Relaxed structures from a DFT study of gaseous SnClBr; name: bromochlorotin

They can include metastable forms and fragments. An ion may have rearranged or come apart. Learned potentials proposed many of the starting structures.

The neutral form of SnClBr (1 Br, 1 Cl and 1 Sn atoms, singlet), relaxed in ωB97X-D3(BJ):
3
pbc="F F F"
Sn 0.404 0.898 0.387
Cl -1.723 -0.039 0.732
Br 1.32 -0.86 -1.118

The cation of SnClBr (1 Br, 1 Cl and 1 Sn atoms, charge +1, doublet), relaxed in ωB97X-D3(BJ):
3
pbc="F F F"
Sn 0.236 0.708 0.236
Cl -1.819 0.04 0.883
Br 1.583 -0.748 -1.119

The anion of SnClBr (1 Br, 1 Cl and 1 Sn atoms, charge -1, doublet), relaxed in ωB97X-D3(BJ):
3
pbc="F F F"
Sn -0.362 0.429 -0.977
Cl -1.573 0.146 1.164
Br 1.935 -0.575 -0.187
